Relaxed structures: amorphous As27Se73

A learned potential made each cell by melting and quenching, and set its density. DFT then relaxed only the atoms.

A cell of the glass (As22Se59), relaxed in r2SCAN-D3:
81
Lattice="13.5477 0 0 0 13.5477 0 0 0 13.5477" pbc="T T T"
Se 5.66 6.931 0.443
As 0.318 4.359 0.649
Se 12.989 2.025 0.775
Se 2.657 3.922 0.75
Se 13.066 9.249 0.818
Se 4.582 10.358 0.753
As 6.538 4.779 0.975
Se 8.895 5.311 1.187
As 4.584 0.486 1.795
Se 8.023 9.938 1.849
Se 1.438 0.137 1.879
Se 6.781 13.185 2.258
Se 11.836 6.484 2.45
As 6.011 10.932 2.647
As 5.499 7.642 2.771
Se 10.574 2.393 2.991
Se 0.02 4.968 2.952
Se 5.024 2.455 3.113
Se 2.89 3.379 3.093
Se 3.176 7.121 3.187
Se 2.526 9.353 3.307
Se 11.001 9.697 3.255
Se 3.12 12.809 3.285
As 8.819 5.628 3.553
Se 6.373 5.756 4.018
As 12.557 8.096 4.168
As 12.601 2.237 4.325
Se 8.874 3.26 4.362
Se 13.527 12.273 4.727
As 9.35 9.019 4.896
Se 8.263 12.263 5.176
As 5.902 11.851 5.721
As 2.398 9.906 5.751
As 12.065 0.243 5.89
Se 11.916 3.857 5.946
Se 10.992 7.606 5.962
Se 3.383 1.195 6.146
Se 5.898 9.48 6.126
Se 13.545 10.304 6.105
Se 9.481 10.804 6.532
Se 6.31 3.156 6.716
Se 2.622 7.723 6.695
Se 0.546 4.355 6.822
Se 0.591 6.676 7.358
As 1.879 13.321 7.475
Se 13.48 1.133 7.646
As 4.652 1.955 8.018
Se 9.254 4.505 8.129
Se 5.88 12.329 8.11
Se 6.057 6.518 8.151
As 6.054 9.971 8.545
As 6.881 4.334 8.715
Se 9.724 6.704 8.704
Se 3.491 3.906 8.857
As 11.567 9.558 9.18
Se 3.842 10.115 9.432
Se 2.639 0.296 9.734
Se 11.571 11.93 9.701
Se 0.31 9.059 9.792
Se 9.063 0.882 9.892
As 12.252 4.511 10.099
Se 2.034 2.516 10.203
As 9.248 12.061 10.34
Se 3.548 7.906 10.362
Se 5.715 7.149 10.451
Se 6.828 0.927 10.65
Se 12.393 2.136 10.747
Se 0.85 5.42 10.903
As 9.33 6.788 11.069
Se 10.336 8.982 11.212
As 13.301 7.467 11.565
Se 10.844 5.134 11.942
Se 6.406 4.108 12.221
Se 5.867 11.413 12.682
Se 6.892 1.821 12.787
Se 11.252 1.925 12.761
Se 9.303 12.194 12.758
As 7.94 10.223 12.987
Se 1.285 8.13 13.277
Se 12.9 11.353 13.289
Se 1.402 12.4 13.433

A cell of the glass (As22Se59), relaxed in r2SCAN-D3:
81
Lattice="13.5477 0 0 0 13.5477 0 0 0 13.5477" pbc="T T T"
Se 9.543 5.886 0.229
As 11.976 5.896 0.245
Se 2.006 3.253 0.317
Se 2.486 5.522 0.724
Se 2.07 8.6 0.743
As 13.309 9.289 1.053
Se 11.711 13.37 1.214
Se 8.224 9.092 1.269
Se 12.008 3.849 1.504
Se 9.528 12.658 1.648
Se 6.534 4.843 1.68
As 10.212 10.317 1.756
As 3.186 10.473 1.788
As 9.623 4.183 1.953
As 6.694 10.801 1.991
As 3.303 2.161 2.109
Se 12.368 7.361 2.151
Se 5.051 9.09 2.327
Se 1.387 0.723 2.595
As 1.366 5.208 2.851
Se 6.655 3.194 3.42
Se 3.143 3.802 3.81
Se 4.93 13.131 3.771
Se 9.615 5.629 3.892
Se 1.991 10.684 3.89
Se 10.076 10.041 4.126
As 2.725 12.956 4.065
Se 2.084 7.072 4.198
Se 12.373 10.715 4.297
Se 10.11 0.741 4.888
Se 12.898 2.814 5.143
As 7.928 4.378 5.092
Se 7.798 0.497 5.405
Se 12.82 5.152 5.427
Se 6.272 6.101 5.481
As 1.591 5.682 6.129
Se 7.662 10.44 6.234
Se 1.761 13.505 6.164
As 11.067 2.141 6.589
Se 4.476 8.83 6.632
As 12.73 10.66 6.671
Se 11.419 8.626 6.981
Se 7.617 6.979 7.241
Se 7.437 12.631 7.2
Se 3.141 11.901 7.291
Se 1.241 7.563 7.645
Se 10.969 12.046 7.588
As 6.499 9.058 7.835
Se 12.17 0.446 8.018
Se 3.462 7.403 8.335
Se 8.073 2.815 8.38
Se 0.933 3.147 8.351
Se 4.372 3.106 8.353
As 12.87 4.856 9.047
Se 9.206 4.685 9.287
Se 11.684 8.436 9.291
As 2.965 12.873 9.48
Se 6.221 2.1 9.638
As 2.683 3.124 10.051
As 9.912 9.888 10.109
Se 5.045 11.78 10.084
Se 1.305 11.263 10.187
Se 11.113 3.856 10.428
Se 2.595 5.497 10.617
Se 8.752 7.822 10.65
Se 6.46 8.331 11.093
Se 0.342 5.462 11.156
Se 10.045 13.356 11.19
Se 5.771 4.941 11.719
Se 7.994 0.8 11.84
Se 0.025 0.908 11.786
Se 11.153 10.704 12.036
Se 12.77 8.89 12.29
As 4.302 11.171 12.327
As 0.817 12.226 12.337
As 11.408 1.147 12.735
Se 8.73 2.96 12.652
Se 3.003 13.176 12.758
Se 5.777 7.025 12.897
As 6.404 3.316 13.357
Se 6.243 11.998 13.443

A cell of the glass (As22Se59), relaxed in r2SCAN-D3:
81
Lattice="13.5477 0 0 0 13.5477 0 0 0 13.5477" pbc="T T T"
Se 7.293 10.59 0.054
Se 5.445 3.282 0.249
Se 4.748 13.337 0.644
Se 0.307 13.344 0.758
Se 12.595 3.733 0.951
Se 3.736 8.855 1.317
Se 6.854 12.655 1.289
Se 8.64 6.57 1.439
As 1.224 4.671 1.478
Se 8.888 2.299 1.875
Se 10.904 1.172 2.003
Se 11.056 8.945 1.998
Se 10.08 12.515 2.172
Se 1.999 2.563 2.352
Se 6.822 7.565 2.513
As 11.683 6.809 2.894
As 12.926 9.939 3.189
Se 4.938 4.544 3.412
Se 2.95 9.591 3.394
Se 4.152 11.643 3.502
Se 7.547 9.542 3.603
Se 7.657 1.334 3.715
Se 0.153 7.766 3.855
As 8.87 12.874 4.243
As 2.428 13.16 4.206
As 3.112 3.275 4.379
Se 12.542 3.7 4.353
Se 4.228 1.156 4.715
Se 10.168 6.729 4.769
As 12.433 12.835 4.935
As 5.021 6.348 5.008
As 10.237 4.317 5.051
Se 11.83 10.541 5.252
Se 10.462 0.455 5.668
As 6.969 8.974 5.875
Se 2.894 6.095 6.13
Se 1.962 11.977 6.244
Se 0.295 3.776 6.308
Se 6.688 5.319 6.488
Se 6.195 11.152 6.451
Se 2.803 8.408 6.733
Se 0.133 13.253 6.977
Se 9.098 8.955 7.118
Se 7.459 1.585 7.269
Se 10.523 4.388 7.417
As 12.162 2.594 7.522
As 5.217 2.554 7.575
Se 13.095 7.332 7.871
As 5.825 6.073 8.582
Se 6.064 10.425 8.66
Se 4.257 0.68 8.76
As 1.711 7.765 8.789
Se 9.533 11.951 8.803
Se 1.712 3.718 9.181
As 8.393 9.861 9.2
Se 8.555 1.792 9.301
Se 1.092 10.018 9.527
Se 5.341 3.878 9.563
Se 8.01 6.383 9.609
Se 13.049 3.204 9.719
Se 12.349 7.083 10.054
As 3.012 1.933 10.395
As 8.3 13.196 10.407
Se 1.504 0.08 10.619
As 13.074 9.223 11.116
As 11.926 12.904 11.377
Se 10.515 4.364 11.558
Se 5.924 10.741 11.744
As 7.214 5.914 11.817
Se 4.298 9.017 11.768
Se 9.893 0.388 12.103
As -0.001 1.084 12.209
Se 8.393 3.865 12.377
Se 5.444 1.31 12.498
Se 1.002 8.109 12.713
Se 1.896 4.226 12.77
Se 4.114 4.948 12.772
Se 8.704 7.516 12.813
As 2.486 9.94 13.108
Se 12.635 11.565 13.308
Se 11.452 5.5 13.379

A cell of the glass (As22Se60), relaxed in r2SCAN-D3:
82
Lattice="13.6062 0 0 0 13.6062 0 0 0 13.6062" pbc="T T T"
Se 2.177 0.46 0.012
Se 3.442 4.247 0.058
Se 9.522 8.654 0.214
Se 8.844 1.903 0.52
Se 12.358 1.325 0.94
As 6.139 10.187 1.015
Se 11.181 11.408 1.345
As 2.066 5.708 1.437
Se 2.463 9.493 1.571
Se 13.498 11.615 1.571
Se 9.24 5.468 1.707
Se 4.6 8.506 1.876
Se 0.291 4.187 2.033
Se 5.679 12.256 2.174
As 8.467 3.255 2.48
Se 7.538 6.785 2.733
Se 7.871 12.672 2.896
As 5.133 4 3.009
Se 4.213 1.786 3.334
Se 11.832 8.083 3.449
Se 10.321 2.201 3.608
Se 3.241 5.407 3.565
Se 8.664 8.564 3.844
As 1.454 9.632 3.785
Se 0.419 7.433 4.086
Se 1.083 1.478 4.677
Se 3.525 9.249 4.915
As 10.263 7.254 5.129
Se 6.162 4.107 5.189
Se 12.17 4.825 5.283
Se 10.184 11.765 5.315
As 7.735 12.199 5.257
As 3.185 2.366 5.435
Se 4.22 12.452 5.471
Se 10.287 3.446 5.587
As 5.654 6.431 5.65
Se 7.782 0.818 6.139
Se 0.815 11.848 6.608
Se 13.571 1.698 6.723
As 3.011 10.684 6.786
Se 3.991 0.648 6.932
As 0.145 4.073 6.9
Se 10.593 8.78 6.958
Se 3.893 6.057 7.276
Se 10.77 12.939 7.274
Se 7.294 6.779 7.396
Se 5.203 10.431 7.898
As 13.456 10.289 8.09
Se 1.694 8.862 8.217
Se 7.242 0.017 8.258
Se 10.405 5.119 8.43
Se 6.189 3.449 8.702
As 9.121 12.131 8.84
As 5.657 5.823 8.918
As 11.15 7.384 8.884
Se 12.433 4.102 8.981
Se 4.618 8.856 9.505
Se 2.682 2.547 9.598
Se 1.23 0.581 9.834
Se 9.256 8.412 9.999
Se 13.463 11.477 10.325
Se 7.782 3.84 10.396
Se 4.399 1.355 10.71
Se 9.91 13.285 10.812
As 6.28 9.665 11.108
As 0.764 8.138 11.409
As 2.818 13.264 11.367
Se 2.727 5.105 11.573
Se 1.535 10.429 11.558
Se 3.022 7.437 11.829
Se 12.073 6.138 11.983
As 8.908 7.136 12.017
Se 6.496 7.555 12.213
Se 8.988 11.706 12.283
Se 6.513 4.05 12.351
Se 4.884 10.867 12.684
As 10.909 10.3 12.808
Se 11.305 4.209 13.038
Se 6.617 1.929 13.374
As 13.586 13.199 13.356
As 13.474 3.179 13.519
Se 13.188 7.672 13.496

A cell of the glass (As22Se59), relaxed in r2SCAN-D3:
81
Lattice="13.5477 0 0 0 13.5477 0 0 0 13.5477" pbc="T T T"
Se 3.639 1.464 0.1
Se 8.91 5.082 0.128
Se 8.504 10.826 0.112
As 7.312 3.321 0.473
Se 3.044 7.603 0.454
Se 11.702 13.006 0.813
Se 1.509 0.977 0.873
Se 11.751 10.627 1.064
As 5.099 0.113 1.579
Se 11.268 2.601 1.627
As 5.168 7.967 1.6
As 13.308 3.91 1.756
Se 5.092 5.56 2.007
Se 13.089 7.194 2.337
Se 0.204 10.359 2.311
Se 7.638 10.806 2.272
Se 7.888 2.534 2.689
Se 1.188 2.274 2.804
Se 9.088 7.482 2.799
Se 5.668 1.917 3.104
Se 3.466 12.938 3.167
Se 4.292 8.92 3.612
As 9.415 9.792 3.603
Se 12.953 5.226 3.724
As 2.546 7.269 3.802
As 12.823 8.886 3.988
As 5.402 4.98 4.358
As 11.907 1.27 4.64
Se 8.901 6.209 4.749
Se 9.245 12.906 4.82
As 5.126 12.902 4.974
Se 6.69 6.701 5.379
Se 1.218 8.503 5.391
Se 3.458 5.81 5.527
Se 8.02 9.793 5.587
Se 12.971 12.854 5.553
Se 9.815 1.385 5.843
As 1.28 0.815 5.907
Se 13.289 2.717 6.013
Se 4.779 1.337 6.307
Se 3.645 11.662 6.433
As 9.3 11.441 6.772
Se 11.183 9.848 7.037
Se 7.728 3.63 7.681
Se 10.047 4.292 7.688
As 3.947 13.437 8.074
Se 4.891 8.724 8.202
Se 1.639 0.586 8.262
Se 2.117 4.021 8.258
Se 12.873 6.809 8.371
Se 0.974 10.323 8.387
As 1.681 6.461 8.512
As 6.88 7.509 8.703
Se 8.102 0.592 8.881
Se 11.903 1.044 9.04
Se 12.196 10.513 9.029
Se 8.053 9.54 9.338
As 5.948 10.716 9.257
Se 11.112 3.276 9.486
Se 4.856 5.139 9.523
As 7.908 2.767 9.977
Se 2.126 11.465 10.068
Se 9.94 6.928 10.273
Se 5.515 2.375 10.407
Se 2.02 3.134 10.428
As 12.242 6.19 10.637
Se 7.627 12.742 10.691
Se 10.832 13.483 10.766
Se 6.366 6.436 10.855
Se 1.785 6.605 10.912
As 3.197 9.486 11.048
As 3.349 4.87 11.412
As 10.436 8.924 11.502
Se 5.653 0.275 11.581
Se 5.309 10.434 11.574
Se 12.591 8.034 12.162
Se 12.705 13.383 12.307
Se 8.779 1.758 12.826
As 10.533 3.417 13.018
Se 8.74 8.485 13.208
Se 2.379 9.737 13.309

A cell of the glass (As22Se60), relaxed in r2SCAN-D3:
82
Lattice="13.6062 0 0 0 13.6062 0 0 0 13.6062" pbc="T T T"
Se 12.299 0.009 0.074
Se 8.585 12.798 0.535
Se 4.715 1.791 0.594
As 9.644 4.37 0.744
Se 3.496 5.067 0.765
As 3.426 13.424 0.943
As 12.151 6.602 1.108
Se 8.482 2.29 1.182
Se 4.27 8.513 1.578
Se 1.245 10.912 2.037
Se 0.632 2.418 2.243
As 3.883 3.263 2.328
As 11.464 0.278 2.421
Se 7.595 8.28 2.648
Se 5.934 4.529 2.707
Se 12.229 8.344 2.824
As 5.769 9.852 2.912
As 0.96 8.729 3.137
Se 11.478 11.663 3.27
Se 3.853 13.004 3.299
As 9.098 11.323 3.52
Se 13.552 0.611 3.576
Se 0.343 4.313 3.606
Se 6.118 13.573 3.599
Se 4.653 6.014 4.01
Se 8.966 9.083 4.365
Se 9.348 4.945 4.775
Se 9.446 2.608 5.042
Se 4.82 9.277 5.052
Se 0.657 10.068 5.119
Se 5.59 1.543 5.32
Se 1.715 3.66 5.446
Se 8.966 12.506 5.639
Se 13.269 6.622 5.863
As 5.122 11.536 5.907
As 5.467 5.233 6.125
As 7.52 2.579 6.472
Se 7.084 6.967 6.585
As 1.047 8.383 6.826
Se 7.341 11.385 6.901
As 8.903 5.495 7.136
As 0.506 4.803 7.196
Se 3.253 1.094 7.348
Se 11.984 3.63 7.359
Se 3.602 6.039 7.457
Se 10.394 7.303 7.798
Se 13.137 9.715 8.147
Se 4.108 11.113 8.062
Se 8.145 1.086 8.195
Se 4.448 8.098 8.317
As 8.756 8.816 8.731
As 4.664 13.329 8.848
Se 13.043 0.659 9.066
As 1.785 1.222 9.243
Se 5.87 3.986 9.398
Se 10.37 10.541 9.471
Se 11.638 4.116 9.594
Se 1.238 6.953 9.859
As 7.861 2.743 10.003
Se 13.199 8.534 10.25
As 3.117 8.418 10.297
Se 2.12 3.406 10.403
Se 8.679 11.821 10.459
Se 2.9 13.193 10.53
Se 12.2 2 10.762
Se 8.024 7.91 10.832
Se 4.301 3.175 11.056
Se 6.899 1.15 11.516
As 9.809 6.458 11.66
Se 4.247 7.065 11.911
Se 4.149 10.716 12.134
Se 8.318 10.922 12.607
As 9.007 1.112 12.773
Se 8.034 5.247 12.753
Se 11.465 3.946 12.943
As 5.396 8.847 13.09
Se 12.043 11.335 13.278
Se 1.366 4.821 13.387
Se 10.623 7.96 13.417
Se 0.665 10.57 13.413
Se 5.291 12.258 13.524
Se 0.639 7.05 13.582
